Relaxed structures from a DFT study of these cases:
- an O vacancy with 2 N in place of 2 O beside it near the interface of amorphous SiO2 on amorphous InGaZnO4 (model 2)
- an O vacancy near the interface of amorphous SiO2 on amorphous InGaZnO4 (model 2)

They can include metastable forms and reference structures, such as a clean host or a free molecule. Learned potentials proposed many of the starting structures, and made any amorphous part.

A periodic cell (Ga20In20N2O147Si35Zn20), relaxed in HSE06:
244
Lattice="11 0 0 0 11 0 0 0 26.7144" pbc="T T T"
In 8.265 5.542 0.045
In 10.96 9.287 0.018
O 6.852 1.292 0.101
O 1.217 6.853 0.052
O 3.52 9.014 0.124
Zn 8.875 0.93 0.309
Zn 10.586 3.278 0.531
O 7.149 3.803 0.569
O 6.638 6.787 0.688
Zn 5.673 0.015 0.763
O 6.578 9.352 0.859
Ga 2.497 10.474 1.105
N 9.603 10.325 1.161
Zn 2.69 7.553 1.258
Zn 0.144 5.939 1.605
O 9.393 2.305 1.716
Zn 2.31 2.563 1.685
O 1.393 9.087 1.739
O 4.141 0.014 1.793
O 3.988 6.265 1.754
O 0.898 3.998 1.876
N 9.242 5.581 1.917
O 1.572 0.834 2.056
In 8.124 9.554 2.429
Zn 10.462 0.686 2.462
In 5.784 6.703 2.585
In 8.016 3.575 2.666
O 1.419 6.736 2.924
O 3.41 3.37 2.976
In 2.955 5.338 3.333
O 7.46 7.817 3.407
O 6.631 2.232 3.487
Ga 4.531 10.277 3.488
O 6.901 5.237 3.647
Ga 8.733 6.253 3.626
Ga 1.507 8.494 3.629
O 8.835 0.04 3.687
O 3.442 8.796 3.681
O 6.351 10.329 3.693
In 0.214 3.649 3.826
Zn 4.787 2.498 3.975
Zn 1.902 0.732 4.098
O 0.231 1.668 4.203
O 9.326 4.152 4.389
O 4.522 6.378 4.432
O 3.822 0.683 4.456
Ga 7.304 0.866 4.543
O 0.877 10 4.555
O 9.907 7.046 4.742
O 1.628 4.683 5.08
Zn 10.072 0.256 5.195
Zn 6.896 8.75 5.168
Ga 5.854 5.244 5.294
Ga 3.706 7.829 5.443
O 4.606 3.8 5.524
O 1.771 7.811 5.523
O 8.634 1.493 5.758
O 5.017 9.139 5.893
O 6.155 1.061 6.236
Ga 2.854 3.715 6.171
In 0.189 6.452 6.197
O 6.646 6.835 6.175
O 8.255 9.693 6.169
O 2.522 1.896 6.422
In 9.096 3.377 6.421
O 7.101 4.321 6.406
Ga 1.1 9.547 6.423
In 4.24 0.239 6.513
O 0.067 0.077 6.881
O 3.926 6.838 7.037
O 9.562 5.359 7.231
O 2.704 9.941 7.24
Zn 7.879 0.488 7.346
Zn 6.227 2.794 7.288
Ga 7.754 5.894 7.341
Ga 0.96 1.571 7.424
O 10.957 3.102 7.401
Zn 5.537 7.859 7.474
O 10.885 8.439 7.476
Ga 9.054 8.921 7.59
O 2.864 4.24 7.915
O 8.066 2.376 8.175
O 1.058 6.18 8.197
Ga 2.968 6.075 8.374
O 8.236 7.482 8.377
O 4.433 0.673 8.601
Zn 10.996 4.575 8.685
O 8.391 10.196 8.82
Zn 3.341 2.596 8.878
O 5.415 3.141 9.003
O 1.675 1.512 9.119
O 7.184 5.342 9.076
O 5.433 8.818 9.056
In 3.554 9.774 9.16
Ga 0.651 7.902 9.251
O 2.563 7.823 9.562
O 4.177 5.849 9.812
Ga 8.715 6.242 9.832
Ga 8.609 2.765 9.856
Ga 5.651 4.729 9.916
O 0.489 9.639 10.079
Zn 9.825 10.635 10.078
O 9.962 1.57 10.215
O 9.487 4.449 10.185
O 10.326 7.136 10.259
In 7.05 9.016 10.289
In 5.301 1.411 10.402
Ga 0.697 2.032 10.55
O 3.727 2.704 10.859
O 1.047 3.841 10.884
O 7.353 2.198 11.124
O 3.475 10.604 11.058
Ga 3.688 7.126 11.152
O 7.87 7.188 11.193
O 6.094 10.688 11.291
O 8.711 9.78 11.554
Ga 2.746 3.941 11.687
O 5.924 4.801 11.747
In 1.571 10.144 11.765
Zn 10.573 4.713 11.939
O 5.287 7.907 11.887
O 0.925 1.134 12.124
O 2.997 5.71 12.252
In 9.643 7.988 12.267
O 2.698 8.295 12.295
In 7.612 0.437 12.453
Zn 6.897 3.432 12.684
In 4.395 9.683 12.732
In 6.672 6.468 12.774
O 10.762 6.347 12.86
Zn 1.45 7.085 13.189
O 0.304 9.083 13.319
O 6.194 1.859 13.503
O 2.601 3.453 13.458
O 10.326 3.471 13.617
O 8.06 4.743 13.581
O 2.435 10.509 13.813
O 8.947 0.673 13.892
In 0.952 2.142 13.897
O 8.148 7.597 13.851
O 5.592 10.494 14.17
In 3.466 5.116 14.275
O 5.274 6.247 14.429
Si 1.137 9.874 14.501
Si 9.161 4.086 14.593
Si 5.611 1 14.753
O 0.159 0.075 15.02
O 2.174 6.53 15.083
O 4.157 1.551 15.215
Si 9.523 10.953 15.176
O 8.314 2.998 15.449
Si 8.164 8.092 15.387
O 9.009 9.452 15.392
O 1.639 2.474 15.739
Si 5.3 7.246 15.738
O 4.03 8.246 15.673
O 9.854 4.987 15.771
O 6.601 8.157 15.834
O 1.447 8.936 15.773
O 6.586 1.136 16.052
Si 3.166 2.415 16.126
Si 2.519 7.779 16.071
O 3.875 3.986 16.156
O 9.17 0.749 16.526
Si 7.977 1.828 16.499
O 8.829 7.184 16.525
O 5.094 6.214 16.971
Si 9.395 5.799 17.094
Si 4.655 4.733 17.424
O 3.177 1.91 17.647
O 2.518 7.479 17.643
O 5.927 3.882 17.838
O 8.26 5.023 17.945
O 7.956 2.384 18.011
O 10.565 6.145 18.154
O 0.76 0.716 18.397
Si 7.394 3.796 18.518
O 3.642 4.793 18.652
Si 2.028 1.713 18.755
O 1.399 3.126 19.222
Si 2.569 7.861 19.21
O 9.9 9.693 19.247
O 2.98 9.397 19.463
Si 10.864 10.989 19.549
Si 10.856 6.484 19.714
O 1.136 7.455 19.811
O 2.907 1.028 19.933
O 3.65 6.989 20.017
O 7.329 3.804 20.123
Si 3.778 5.396 20.153
O 9.895 1.055 20.311
O 9.693 7.358 20.442
O 0.101 5.067 20.478
Si 2.567 10.565 20.512
Si 1.242 3.921 20.62
Si 9.302 8.921 20.587
O 0.97 10.488 20.637
O 5.214 5.155 20.77
O 2.619 4.686 21.012
O 7.712 8.972 20.953
Si 6.462 4.358 21.369
O 0.977 2.779 21.731
Si 9.377 0.517 21.756
O 9.824 9.915 21.813
O 7.761 0.448 21.89
O 3.232 10.449 21.948
O 5.872 3.137 22.244
O 7.315 5.391 22.232
Si 7.261 9.916 22.223
O 5.672 9.768 22.328
O 10.018 1.453 22.893
Si 4.422 10.513 23.009
Si 0.451 2.173 23.12
O 4.914 0.989 23.425
O 9.585 4.882 23.369
O 8.78 7.297 23.385
Si 8.23 5.774 23.498
Si 5.31 2.534 23.612
O 7.873 9.637 23.711
O 1.358 1.113 23.963
O 3.932 3.252 24.141
O 0.475 3.382 24.172
O 0.876 5.913 24.332
O 3.865 9.786 24.328
Si 8.854 8.544 24.406
Si 10.735 4.768 24.47
O 6.431 2.768 24.764
O 10.329 8.977 24.829
O 7.497 5.535 24.882
O 3.066 7.285 24.9
O 5.532 8.161 25.389
Si 3.961 8.559 25.36
Si 1.978 6.228 25.465
Si 1.167 1.187 25.585
Si 3.429 3.402 25.664
O 8.149 8.123 25.839
O 2.753 4.842 25.892
O 10.173 4.724 25.991
O 10.719 1.634 26.123
O 2.319 2.274 26.181
O 1.541 10.729 26.197
Si 6.3 2.779 26.386
Si 6.673 8.127 26.514
O 4.687 3.034 26.647

A periodic cell (Ga20In20O150Si35Zn20), relaxed in r2SCAN:
245
Lattice="11 0 0 0 11 0 0 0 26.7144" pbc="T T T"
O 6.875 1.34 0.1
O 1.215 6.984 0.118
Zn 8.873 1.101 0.201
O 3.584 9.073 0.236
In 0.021 9.084 0.269
Zn 10.576 3.36 0.532
O 7.144 3.844 0.549
O 6.613 6.849 0.8
Zn 5.772 0.062 0.907
O 6.777 9.445 0.896
O 9.621 10.536 0.973
Ga 2.532 10.519 1.136
Zn 0.058 6.074 1.544
Zn 2.792 7.685 1.604
O 9.36 2.391 1.717
Zn 2.237 2.567 1.661
O 3.936 6.136 1.696
O 4.171 0.141 1.82
O 0.839 4.067 1.877
O 9.125 5.491 1.901
O 1.496 9.165 1.88
O 10.116 8.091 2.029
O 1.482 0.855 2.057
In 8.403 9.379 2.371
Zn 10.433 0.817 2.452
In 7.888 3.559 2.665
In 5.607 6.867 2.692
O 1.354 6.667 2.917
O 3.251 3.237 3.09
In 2.868 5.253 3.257
O 4.079 8.454 3.33
O 6.533 2.16 3.417
Ga 4.614 10.188 3.431
O 8.899 0.019 3.528
O 7.498 7.764 3.455
Ga 0.443 8.229 3.476
O 6.86 5.236 3.593
Ga 8.702 6.239 3.634
O 6.421 10.306 3.711
In 0.199 3.626 3.841
Zn 1.802 0.579 4.049
Zn 4.688 2.349 3.978
O 0.203 1.647 4.26
O 9.289 4.263 4.314
O 3.716 0.476 4.423
Ga 7.304 0.815 4.452
O 4.419 6.157 4.468
O 0.601 9.844 4.498
O 10.13 7.065 4.555
O 1.584 4.665 5.131
Zn 6.864 8.764 5.132
Zn 10.015 0.116 5.173
Ga 5.833 5.143 5.255
Ga 3.67 7.717 5.34
O 1.79 7.789 5.493
O 8.62 1.468 5.643
O 4.636 3.626 5.57
O 4.951 9.065 5.841
O 6.63 6.793 6.111
O 8.316 9.66 6.081
O 6.14 0.994 6.184
Ga 2.847 3.644 6.152
In 0.283 6.355 6.185
Ga 1.083 9.443 6.349
O 2.507 1.828 6.39
In 9.091 3.34 6.397
O 7.101 4.269 6.359
In 4.216 0.158 6.477
O 0.04 10.991 6.855
O 3.915 6.768 7
O 9.563 5.354 7.106
Zn 6.148 2.748 7.199
O 2.645 9.921 7.218
Zn 7.848 0.462 7.283
Ga 7.746 5.871 7.284
Ga 0.938 1.486 7.379
O 10.947 3.046 7.394
Zn 5.503 7.806 7.416
O 10.875 8.348 7.438
Ga 9.061 8.891 7.55
O 2.837 4.168 7.904
O 8.047 2.327 8.104
O 1.068 6.11 8.219
Ga 2.981 6.011 8.348
O 8.225 7.452 8.338
O 4.423 0.636 8.561
Zn 0.105 4.464 8.735
Zn 3.334 2.508 8.823
O 8.366 10.172 8.756
O 5.412 3.094 8.954
O 7.199 5.281 9.018
O 5.414 8.783 8.99
O 1.662 1.43 9.08
In 3.522 9.739 9.121
Ga 0.65 7.849 9.216
O 2.565 7.785 9.545
Ga 8.588 2.724 9.792
O 4.189 5.805 9.782
Ga 8.723 6.189 9.782
Ga 5.661 4.678 9.868
O 0.471 9.594 10.029
Zn 9.809 10.594 10.015
O 9.486 4.398 10.142
O 9.94 1.526 10.158
O 10.331 7.08 10.233
In 7.026 8.956 10.246
In 5.292 1.369 10.373
Ga 0.679 1.984 10.496
O 3.694 2.652 10.806
O 1.028 3.82 10.779
O 3.472 10.591 11.024
O 7.342 2.163 11.08
Ga 3.692 7.101 11.11
O 7.873 7.131 11.146
O 6.08 10.637 11.272
O 8.707 9.743 11.501
Ga 2.732 3.916 11.615
O 5.916 4.75 11.705
In 1.561 10.115 11.716
O 5.301 7.88 11.832
Zn 10.558 4.677 11.897
O 0.895 1.103 12.079
O 2.976 5.683 12.2
In 9.65 7.951 12.218
O 2.705 8.267 12.277
In 7.613 0.4 12.416
Zn 6.91 3.398 12.646
In 6.679 6.423 12.735
In 4.399 9.663 12.706
O 10.764 6.298 12.843
Zn 1.455 7.04 13.136
O 0.291 9.065 13.272
O 2.575 3.411 13.388
O 6.171 1.847 13.471
O 8.066 4.736 13.526
O 10.332 3.468 13.595
O 8.969 0.706 13.835
O 8.157 7.573 13.809
O 2.429 10.502 13.777
In 0.94 2.096 13.867
In 3.453 5.065 14.227
O 5.601 10.475 14.158
O 5.265 6.207 14.38
Si 1.13 9.851 14.456
Si 9.163 4.094 14.564
Si 5.603 0.988 14.733
O 0.158 0.06 14.983
O 2.159 6.485 15.052
Si 9.517 10.966 15.127
O 4.146 1.521 15.224
Si 8.156 8.091 15.339
O 8.966 9.475 15.331
O 8.292 3.014 15.412
O 4.016 8.22 15.605
O 1.623 2.459 15.715
Si 5.287 7.218 15.681
O 1.428 8.904 15.725
O 9.834 4.999 15.76
O 6.588 8.133 15.776
O 6.589 1.135 16.028
Si 2.507 7.749 16.022
Si 3.145 2.391 16.126
O 3.852 3.967 16.138
O 9.182 0.77 16.48
Si 7.978 1.84 16.469
O 8.838 7.217 16.499
O 5.086 6.198 16.93
Si 9.364 5.817 17.082
Si 4.633 4.724 17.401
O 2.518 7.486 17.605
O 3.141 1.916 17.662
O 5.891 3.853 17.832
O 8.197 5.049 17.906
O 7.964 2.399 17.984
O 10.504 6.154 18.185
O 0.734 0.743 18.465
Si 7.369 3.798 18.496
O 3.622 4.814 18.634
Si 2.018 1.732 18.802
Si 2.553 7.894 19.168
O 1.402 3.147 19.281
O 2.956 9.435 19.424
O 9.873 9.732 19.358
Si 10.858 0.018 19.638
Si 10.84 6.518 19.733
O 1.115 7.503 19.769
O 2.91 1.047 19.978
O 3.634 7.03 19.985
O 7.317 3.796 20.107
Si 3.788 5.439 20.127
O 9.912 1.091 20.426
O 0.125 5.114 20.514
O 9.705 7.385 20.521
Si 2.581 10.566 20.534
Si 1.264 3.967 20.669
O 5.25 5.235 20.71
Si 9.318 8.948 20.713
O 0.984 10.498 20.699
O 2.658 4.724 21.026
O 7.737 8.989 21.125
Si 6.472 4.418 21.343
O 0.995 2.858 21.816
Si 9.407 0.556 21.881
O 9.862 9.951 21.936
O 3.279 10.384 21.951
O 7.792 0.474 22.051
O 7.386 5.449 22.159
O 5.829 3.253 22.265
Si 7.297 9.941 22.397
O 5.711 9.791 22.508
O 10.038 1.53 22.998
Si 4.41 10.548 23.072
Si 0.47 2.264 23.213
O 4.835 1.074 23.377
O 9.604 4.926 23.412
Si 8.238 5.816 23.476
O 8.832 7.334 23.453
Si 5.252 2.608 23.611
O 7.925 9.659 23.886
O 1.381 1.185 24.031
O 3.886 3.324 24.187
O 0.493 3.481 24.269
O 0.886 6.022 24.413
O 3.847 9.871 24.42
Si 10.749 4.876 24.529
Si 8.918 8.541 24.533
O 6.389 2.791 24.762
O 7.411 5.534 24.806
O 3.118 7.348 24.991
O 10.358 8.983 25.033
O 5.577 8.278 25.468
Si 3.985 8.641 25.459
Si 1.996 6.329 25.562
Si 1.156 1.189 25.653
Si 3.393 3.461 25.72
O 8.187 7.992 25.93
O 2.703 4.893 25.966
O 10.703 1.72 26.14
O 10.128 4.872 26.056
O 2.299 2.312 26.256
O 1.519 10.743 26.263
Si 6.272 2.81 26.382
Si 6.706 8.177 26.599
O 4.673 3.081 26.682
In 8.151 5.605 26.701
